Relaxed structures: amorphous Hf75Al13Ta12 oxide

A learned potential made each cell by melting and quenching, and DFT then relaxed it at 0 K.

A cell of the glass, with its volume free (Al4Hf25O66Ta4), relaxed in r2SCAN+rVV10:
99
Lattice="10.5046 0 0 0 10.5046 0 0 0 10.5046" pbc="T T T"
O 4.021 6.031 0.112
O 1.969 3.774 0.387
O 5.245 1.381 0.489
O 8.132 2.331 0.451
O 1.794 6.868 0.648
Hf 5.661 9.857 0.655
O 6.537 5.342 0.853
O 9.896 4.799 1.159
O 3.852 8.596 1.294
Hf 7.46 7.107 1.361
O 2.661 1.169 1.583
O 10.07 1.255 1.582
Hf 2.712 5.223 1.611
O 9.417 7.67 1.642
O 7.417 0.032 1.671
O 0.838 9.085 1.658
O 4.193 3.779 1.835
Al 8.306 1.689 2.129
Ta 4.32 1.88 2.162
O 6.131 8.382 2.327
Hf 1.099 0.35 2.485
O 5.025 0.111 2.808
O 6.17 2.559 2.807
Hf 5.868 4.661 2.805
O 4.294 6.061 2.865
O 8.47 3.3 3.106
Hf 10.108 4.395 3.11
O 7.32 6.049 3.063
O 1.689 4.203 3.192
Ta 0.035 7.966 3.257
Hf 4.211 8.053 3.258
O 1.892 7.409 3.519
O 9.808 6.213 3.625
Hf 7.003 9.959 3.587
O 8.223 1.043 3.829
O 3.624 2.007 4.017
O 8.33 8.487 3.974
O 0.061 9.767 3.959
O 2.93 9.563 4.089
O 1.096 1.323 4.37
Al 7.253 2.584 4.379
Al 7.895 6.879 4.482
O 5.444 9.016 4.749
O 6.358 4.179 4.754
Hf 1.924 3.037 4.997
Hf 4.239 0.301 5.05
O 6.224 0.97 5.186
O 10.493 3.728 5.174
O 0.126 7.798 5.364
Al 0.221 0.191 5.451
O 6.385 6.688 5.452
O 3.8 7.084 5.476
Hf 2.074 8.282 5.571
O 8.666 6.069 5.788
O 3.409 4.03 5.887
O 7.885 2.913 6.107
O 9.419 0.856 6.337
O 3.459 1.336 6.57
Hf 7.176 4.956 6.579
Hf 5.463 7.977 6.641
O 1.342 9.952 6.589
O 3.789 9.345 6.728
Hf 7.425 0.826 6.885
Hf 9.791 2.896 7.017
Hf 3.338 5.721 6.959
O 1.675 6.745 6.965
O 1.27 2.631 7.088
Hf 10.147 6.626 7.065
O 6.924 9.371 7.088
O 5.253 4.847 7.373
Hf 4.237 2.942 7.594
O 9.24 4.757 7.59
O 5.93 1.884 7.737
O 9.422 8.183 7.918
O 6.755 6.844 8.002
Hf 2.643 10.423 8.218
O 4.196 7.061 8.35
O 8.443 1.717 8.449
O 2.72 4.33 8.372
Hf 7.72 8.581 8.906
O 3.244 1.759 8.996
O 7.343 4.279 9.035
O 0.177 6.134 9.134
O 0.977 0.938 9.335
Ta 1.719 2.936 9.273
O 10.289 3.143 9.268
O 1.725 8.656 9.266
Hf 5.667 5.532 9.439
O 5.017 3.591 9.521
O 4.063 9.577 9.508
O 6.878 10.469 9.524
Hf 6.582 2.277 9.659
Hf 9.216 4.88 9.804
Hf 9.584 1.01 10.043
O 9.353 9.542 10.017
O 8.51 6.877 10.056
Ta 3.286 7.818 10.119
Hf 0.04 7.841 10.339
O 6.282 8.014 10.346

A cell of the glass, with its volume free (Al4Hf25O66Ta4), relaxed in r2SCAN+rVV10:
99
Lattice="10.6823 0 0 0 10.6823 0 0 0 10.6823" pbc="T T T"
O 7.548 5.908 0.022
O 1.895 5.205 0.168
O 4.731 6.781 0.344
O 2.115 10.171 0.328
Ta 8.725 0.274 0.35
O 7.782 2.823 0.387
Hf 8.201 7.808 0.43
Hf 3.328 8.248 0.423
Al 0.607 6.5 0.459
O 4.709 9.684 0.648
O 3.037 2.85 0.728
Hf 3.617 0.777 0.835
Hf 8.519 4.494 1.141
O 10.41 3.692 1.444
O 5.407 1.577 1.509
O 9.97 7.524 1.538
O 7.921 9.599 1.472
O 9.61 0.891 1.852
Hf 4.964 3.499 2.019
Hf 1.813 4.244 1.966
O 6.424 4.915 2.126
O 6.987 7.504 2.138
O 1.201 6.313 2.166
O 3.683 4.994 2.419
Hf 5.197 6.548 2.35
O 3.693 7.914 2.41
O 1.472 2.154 2.548
Al 10.409 2.25 2.505
O 3.764 0.046 2.957
O 1.6 9.095 3.102
O 8.747 4.848 3.179
Ta 0.355 7.737 3.22
O 6.396 2.946 3.518
Hf 7.497 8.95 3.486
Hf 5.655 1.073 3.605
O 7.503 0.301 3.688
O 3.944 2.551 3.718
O 0.914 4.457 3.897
O 9.5 8.948 3.856
Hf 2.408 1.175 4.028
O 9.662 2.465 4.081
Ta 3.388 8.686 4.182
O 5.412 9.04 4.184
Hf 6.893 4.814 4.3
O 5.442 6.263 4.332
O 0.593 0.458 4.522
O 2.16 7.134 4.477
Al 9.824 4.182 4.586
O 10.476 6.791 4.85
O 7.612 7.275 4.945
Hf 9.315 0.587 5.006
O 2.769 10.064 5.284
Ta 1.594 5.47 5.429
O 5.276 1.101 5.58
O 8.382 4.471 5.632
O 3.152 4.585 5.756
O 7.61 9.551 5.81
O 5.936 3.907 5.938
O 2.467 1.783 5.96
Hf 9.25 7.983 5.972
O 7.941 1.55 6.096
O 3.921 7.904 6.06
Hf 5.999 8.02 6.087
Hf 4.177 2.879 6.228
O 0.104 4.492 6.19
O 10.164 9.713 6.361
Hf 1.277 0.027 6.554
Al 6.606 0.429 6.613
O 10.442 1.492 6.674
Hf 7.537 3.342 7.086
O 1.439 6.287 7.277
O 5.768 9.721 7.415
O 6.074 6.801 7.584
O 9.321 6.87 7.574
Hf 2.998 7.489 7.787
O 1.576 8.99 7.824
O 6.482 1.714 7.941
O 4.039 3.056 8.162
O 9.28 3.625 8.238
Hf 10.415 5.343 8.183
Hf 0.101 2.223 8.428
O 1.524 0.718 8.478
O 1.27 3.809 8.703
O 6.657 4.202 8.706
O 3.798 5.846 8.773
O 3.928 8.608 9.16
Hf 5.898 6.012 9.414
Hf 5.581 9.841 9.436
Hf 3.122 4.109 9.605
Hf 0.8 9.784 9.579
O 10.133 0.948 9.847
O 4.547 1.006 9.762
Hf 6.119 2.445 9.786
O 6.744 8.213 9.792
O 7.096 0.487 10.072
O 10.02 5.748 10.179
O 9.524 9.296 10.218
O 1.446 7.818 10.251
O 5.065 4.064 10.611

A cell of the glass, with its volume free (Al6Hf25O69Ta4), relaxed in r2SCAN+rVV10:
104
Lattice="10.6457 0 0 0 10.6457 0 0 0 10.6457" pbc="T T T"
O 1.475 0.903 0.204
O 5.088 4.747 0.177
O 3.749 8.171 0.242
Al 7.842 0.983 0.326
O 7.937 4.738 0.287
Hf 5.346 9.53 0.342
O 6.07 7.396 0.413
O 4.4 2.421 0.718
Hf 2.103 9.523 0.755
O 3.826 10.584 1.126
O 6.368 0.444 1.262
Hf 3.269 3.976 1.323
O 1.352 3.344 1.38
O 0.384 6.365 1.388
O 0.128 9.784 1.447
Hf 0.148 1.492 1.564
Al 0.103 4.61 1.655
Hf 9.74 8.028 1.786
O 8.809 0.933 1.856
O 9.469 3.524 2.245
Hf 7.424 4.515 2.288
O 8.249 6.456 2.275
Hf 4.927 1.374 2.438
O 5.202 8.874 2.428
O 2.428 8.381 2.549
O 2.899 5.494 2.607
O 8.098 8.937 2.706
O 6.432 2.836 2.766
Hf 6.572 7.518 2.939
O 5.765 5.628 3.026
O 3.867 3.193 3.145
O 1.078 1.195 3.238
O 0.45 5.097 3.44
Ta 1.607 6.796 3.416
Hf 8.217 0.093 3.545
O 0.011 8.033 3.564
O 3.839 0.447 3.927
O 6.426 0.687 4.066
Hf 3.978 8.972 4.154
O 7.934 4.399 4.253
Hf 4.156 4.967 4.288
Hf 9.836 3.89 4.395
O 3.386 6.982 4.424
O 8.755 1.974 4.541
O 5.895 8.03 4.719
Hf 2.087 0.978 4.906
Hf 6.791 2.56 4.916
O 2.106 9.628 4.855
O 9.574 10.371 4.996
O 1.159 6.974 5.308
O 0.46 2.559 5.378
O 5.396 3.854 5.43
Hf 0.317 8.891 5.527
O 2.519 4.836 5.567
O 2.994 2.482 6.007
O 10.229 4.842 6.18
O 9.334 8.042 6.163
Hf 9.595 1.347 6.343
O 7.27 6.23 6.286
O 4.735 5.99 6.39
O 4.041 8.48 6.394
O 5.719 1.52 6.637
Hf 2.774 6.669 6.595
O 6.615 9.638 6.597
O 7.678 3.24 6.651
O 0.691 0.385 6.77
Hf 5.987 7.744 6.824
Hf 1.376 3.722 6.858
Hf 9.164 6.354 7.023
Hf 6.266 4.665 7.136
O 3.466 0.195 7.206
O 1.596 8.427 7.225
Ta 3.959 1.928 7.587
O 8.217 0.781 7.679
Ta 6.425 0.226 7.931
O 10.319 2.635 7.986
O 1.69 5.359 7.99
Al 3.387 9.21 7.964
O 7.756 7.827 8.315
O 2.225 2.428 8.44
O 4.971 3.586 8.375
O 8.164 5.062 8.448
O 10.351 7.051 8.563
O 3.415 7.263 8.554
O 5.825 6.247 8.715
Al 0.773 8.629 8.76
O 5.148 9.305 8.779
O 10.155 9.849 8.904
Hf 0.744 0.984 8.985
O 5.081 1.224 9.142
Al 8.632 9.063 9.237
O 2.136 9.893 9.179
Hf 8.921 3.438 9.478
Hf 0.954 6.029 9.828
O 7.407 10.24 9.814
Al 5.436 2.965 10.03
Hf 7.527 6.461 9.97
O 7.187 2.458 10.125
Ta 4.371 6.545 10.074
O 9.644 1.62 10.266
O 10.42 4.49 10.351
O 1.171 7.963 10.353
O 2.773 5.506 10.542
O 8.777 7.958 10.619

A cell of the glass, with its volume free (Al4Hf25O66Ta4), relaxed in r2SCAN+rVV10:
99
Lattice="10.6336 0 0 0 10.6336 0 0 0 10.6336" pbc="T T T"
O 9.491 2.347 0.248
O 4.407 3.461 0.216
O 3.511 10.63 0.526
O 9.82 4.964 0.598
O 1.47 1.479 0.746
O 2.128 5.186 0.746
O 3.328 7.971 0.703
Ta 5.429 10.626 0.657
O 7.376 0.47 0.87
Al 1.737 8.65 0.874
O 6.968 3.522 1.014
Ta 7.879 5.126 0.987
O 7.067 6.853 1.145
Hf 5.047 7.386 1.617
O 0.641 7.455 1.577
Hf 10.471 1.695 1.993
Hf 0.703 5.466 2.036
O 5.017 1.284 2.057
Hf 5.006 3.395 2.144
O 9.876 10.399 2.097
O 4.79 5.438 2.156
Hf 2.88 0.784 2.387
O 5.933 9.409 2.379
O 1.784 9.631 2.365
Hf 7.944 10.44 2.736
O 3.161 2.921 2.801
O 0.141 3.632 2.906
O 8.125 5.061 2.948
O 8.664 1.817 3.167
O 8.581 8.53 3.177
Hf 0.074 8.708 3.191
O 1.247 1.412 3.407
O 4.069 7.905 3.352
O 10.159 6.425 3.595
O 6.223 3.283 3.813
O 1.922 5.31 3.896
O 3.765 0.229 4.233
Hf 8.133 6.807 4.175
Hf 1.79 3.144 4.33
Hf 8.286 3.442 4.287
O 7.046 0.042 4.525
Ta 3.086 6.826 4.546
O 1.421 7.787 4.547
Hf 5.273 9.528 4.504
O 10.581 10.022 4.694
O 6.492 7.835 4.897
O 4.447 5.585 5.184
O 3.585 2.883 5.328
O 7.169 5.32 5.423
Hf 0.273 5.989 5.542
Hf 5.411 3.739 5.614
O 9.694 4.239 5.596
O 9.283 7.237 5.714
O 4.042 8.119 5.832
O 1.24 1.791 5.863
O 7.396 2.925 6.118
O 9.393 1.485 6.223
Hf 3.637 1.048 6.287
O 5.346 10.425 6.339
O 1.387 4.261 6.382
O 2.195 6.538 6.419
O 2.163 10.271 6.437
Ta 0.098 10.606 6.417
Hf 7.385 0.745 6.54
Hf 5.688 6.772 6.453
O 8.824 9.759 6.759
O 5.287 2.17 6.967
Hf 0.08 2.844 7.173
Hf 2.497 8.502 7.283
O 5.621 4.847 7.356
O 0.476 8.834 7.378
Hf 7.65 4.565 7.645
O 7.496 6.72 7.582
O 10.484 6.175 7.682
Hf 9.287 7.984 7.672
Hf 1.798 5.399 8.138
O 0.458 1.04 8.234
O 5.208 7.665 8.201
O 3.181 1.596 8.296
O 7.719 0.712 8.453
O 9.106 3.389 8.514
Hf 4.672 2.882 8.843
O 3.461 4.546 8.85
O 3.315 9.51 8.791
O 6.668 3.298 8.926
O 2.528 7.106 8.894
O 0.884 3.763 8.967
O 8.417 8.347 9.408
Hf 6.798 7.297 9.531
Hf 1.929 0.455 9.626
Al 3.986 7.989 9.609
O 7.719 5.432 9.699
O 5.568 1.257 9.899
Hf 7.658 1.875 9.952
Al 10.123 3.699 9.966
O 1.027 9.485 10.187
O 4.864 6.379 10.347
O 5.575 8.792 10.507
Al 3.684 5.058 10.594
